Relaxed point defects in HfZrN2 (P63/mmc)

Each is one defect in a periodic cell, named by the atoms that it adds and removes. Nearby atoms may have rearranged, and its site needn't be the most stable one. Unless it was free, the lattice is the bulk crystal's, which may come from another functional.

Cu in place of one Hf atom (CuHf17N36Zr18), relaxed in r2SCAN:
72
Lattice="-9.5783 0 0 4.7891 -8.2951 0 0 0 10.7666" pbc="T T T"
Hf -3.214 -5.567 0.006
Hf 3.219 -5.584 0.011
Hf 0.002 -5.529 0.03
Hf -1.563 -2.705 0.004
Hf 1.563 -2.715 0.011
Hf -6.428 0 0.006
Hf -3.124 -0.001 0.004
N 0 -7.377 1.247
N -4.788 -4.615 1.242
N -1.6 -4.606 1.247
N 1.6 -4.606 1.249
N -6.391 -1.839 1.242
N -3.187 -1.84 1.243
N -3.134 -7.34 1.303
N 3.128 -7.341 1.298
N -0.004 -1.915 1.298
Zr -4.792 -6.473 2.676
Zr -1.586 -6.446 2.715
Zr 1.583 -6.446 2.714
Zr -6.383 -3.685 2.69
Zr -3.195 -3.685 2.69
Zr -0.001 -3.701 2.714
Zr -8.001 -0.913 2.676
Zr -4.789 -0.925 2.69
Zr -1.578 -0.911 2.672
N -3.191 -7.372 4.142
N 3.19 -7.372 4.143
N -4.79 -4.611 4.142
N -6.389 -1.843 4.142
N -3.19 -1.842 4.141
N 0 -1.847 4.143
N -0.001 -7.374 4.152
N -1.597 -4.609 4.152
N 1.597 -4.608 4.153
Hf -3.195 -5.533 5.385
Hf 0 -5.53 5.398
Hf 3.194 -5.533 5.387
Hf -4.79 -2.765 5.377
Hf -1.595 -2.762 5.385
Hf 1.595 -2.762 5.387
Hf -6.39 -0.001 5.385
Hf -3.19 0 5.385
Hf 0 0 5.383
N -1.598 -6.453 6.628
N 1.598 -6.454 6.63
N -4.79 -6.45 6.628
N -6.386 -3.687 6.621
N -3.192 -3.687 6.62
N -0.001 -3.684 6.63
N -7.981 -0.923 6.628
N -4.789 -0.921 6.62
N -1.6 -0.924 6.628
Zr -3.206 -7.381 8.085
Zr 0.001 -7.371 8.082
Zr 3.209 -7.386 8.095
Zr -4.79 -4.596 8.058
Zr -1.594 -4.609 8.082
Zr 1.595 -4.609 8.084
Zr -3.206 -1.851 8.059
Zr -6.375 -1.85 8.058
Zr -0.002 -1.823 8.095
N -1.601 -6.455 9.531
N 1.604 -6.455 9.531
N -4.797 -6.381 9.473
N -6.389 -3.689 9.526
N -3.19 -3.689 9.525
N 0.001 -3.679 9.531
N -7.924 -0.964 9.473
N -1.66 -0.958 9.479
N -4.789 -0.918 9.525
Cu -4.538 -8.151 10.643
Hf -4.789 -2.765 10.741

Cu in place of one Zr atom (CuHf18N36Zr17), relaxed in r2SCAN:
72
Lattice="-9.5783 0 0 4.7891 -8.2951 0 0 0 10.7666" pbc="T T T"
Hf -4.786 -8.265 0.042
Hf -6.358 -5.542 0.042
Hf -3.214 -5.542 0.042
N -3.142 -7.4 1.203
N 0.003 -7.371 1.238
N 3.148 -7.399 1.202
N -4.786 -4.551 1.202
N -1.601 -4.611 1.249
N 1.608 -4.611 1.248
N -6.383 -1.842 1.238
N -3.189 -1.842 1.238
N 0.003 -1.832 1.248
Zr -1.605 -6.476 2.679
Zr 1.612 -6.476 2.679
Zr -6.353 -3.682 2.679
Zr -3.219 -3.682 2.679
Zr 0.004 -3.685 2.686
Zr -7.961 -0.896 2.679
Zr -4.786 -0.92 2.683
Zr -1.61 -0.896 2.679
Cu -4.788 -6.453 3.157
N 0.004 -7.371 4.133
N -1.605 -4.613 4.127
N 1.612 -4.613 4.127
N -6.382 -1.842 4.133
N -3.189 -1.842 4.134
N 0.004 -1.828 4.127
N -3.148 -7.395 4.153
N 3.155 -7.395 4.153
N -4.785 -4.559 4.153
Hf -4.785 -8.287 5.374
Hf -6.376 -5.531 5.374
Hf -3.194 -5.531 5.374
Hf 0.004 -5.527 5.375
Hf -7.98 -2.764 5.375
Hf -4.786 -2.753 5.399
Hf -1.592 -2.764 5.375
Hf -6.373 -0.003 5.4
Hf -3.198 -0.003 5.399
N -4.785 -6.45 6.621
N -1.595 -6.446 6.618
N 1.602 -6.446 6.618
N -6.384 -3.688 6.618
N -3.187 -3.688 6.618
N 0.004 -3.685 6.614
N -7.982 -0.92 6.618
N -4.785 -0.92 6.632
N -1.589 -0.92 6.618
Zr -3.194 -7.368 8.073
Zr 0.004 -7.366 8.066
Zr 3.201 -7.368 8.073
Zr -4.786 -4.612 8.073
Zr -1.597 -4.608 8.073
Zr 1.603 -4.608 8.072
Zr -6.386 -1.844 8.066
Zr -3.185 -1.844 8.066
Zr 0.003 -1.837 8.072
N -4.786 -6.45 9.524
N -1.596 -6.445 9.521
N 1.602 -6.445 9.521
N -6.385 -3.689 9.521
N -3.186 -3.69 9.521
N 0.003 -3.685 9.523
N -7.984 -0.92 9.521
N -4.786 -0.92 9.487
N -1.587 -0.92 9.521
Hf -4.786 -2.752 10.734
Hf -6.373 -0.003 10.734
Hf -3.199 -0.003 10.734
Hf 0.003 -5.528 10.764
Hf -7.978 -2.763 10.764
Hf -1.593 -2.763 10.764

Cu in place of one N atom (CuHf18N35Zr18), relaxed in r2SCAN:
72
Lattice="-9.5783 0 0 4.7891 -8.2951 0 0 0 10.7666" pbc="T T T"
Hf 0.003 -5.526 0.007
Hf -7.98 -2.764 0.007
Hf -4.786 -2.757 0.01
Hf -1.591 -2.764 0.007
Hf -6.377 -0.001 0.01
Hf -3.194 -0.001 0.01
N -3.192 -7.37 1.243
N 3.199 -7.37 1.243
N -4.786 -4.609 1.243
N -1.601 -4.611 1.241
N 1.608 -4.611 1.241
N 0.003 -1.832 1.241
N 0.003 -7.375 1.25
N -6.379 -1.84 1.25
N -3.193 -1.84 1.25
Zr -4.786 -6.45 2.704
Zr -1.59 -6.45 2.685
Zr 1.597 -6.45 2.685
Zr -6.384 -3.682 2.685
Zr -3.188 -3.682 2.685
Zr 0.003 -3.685 2.689
Zr -7.977 -0.922 2.685
Zr -4.786 -0.92 2.687
Zr -1.594 -0.922 2.685
N -3.169 -7.383 4.115
N 0.003 -7.379 4.135
N 3.176 -7.383 4.116
N -4.786 -4.583 4.116
N -1.571 -4.594 4.111
N 1.578 -4.594 4.111
N 0.004 -1.867 4.111
N -6.376 -1.838 4.135
N -3.196 -1.838 4.135
Hf -3.13 -5.494 5.312
Hf 3.137 -5.494 5.312
Hf 0.004 -0.066 5.312
Hf -1.599 -8.289 5.381
Hf 1.606 -8.289 5.381
Hf 0.004 -5.537 5.383
Hf -7.971 -2.758 5.384
Hf -4.786 -2.771 5.381
Hf -1.601 -2.758 5.383
N -1.551 -6.456 6.625
N 1.558 -6.456 6.625
N 0.003 -3.685 6.624
N -6.398 -3.645 6.625
N -3.173 -3.645 6.625
N -7.952 -0.953 6.625
N -1.619 -0.953 6.625
N -4.786 -0.92 6.614
Cu -4.785 -6.45 6.843
Zr -3.038 -7.459 8.123
Zr 3.045 -7.459 8.123
Zr 0.004 -7.38 8.078
Zr -1.591 -4.605 8.068
Zr 1.598 -4.605 8.068
Zr -4.786 -4.432 8.123
Zr -6.375 -1.837 8.078
Zr -3.196 -1.837 8.078
Zr 0.003 -1.844 8.068
N -4.785 -6.45 9.534
N -1.574 -6.43 9.545
N 1.58 -6.43 9.545
N -6.409 -3.678 9.545
N -3.163 -3.678 9.544
N 0.003 -3.685 9.515
N -7.986 -0.946 9.545
N -4.786 -0.92 9.543
N -1.586 -0.946 9.545
Hf -4.786 -8.284 10.759
Hf -6.375 -5.532 10.759
Hf -3.197 -5.532 10.76
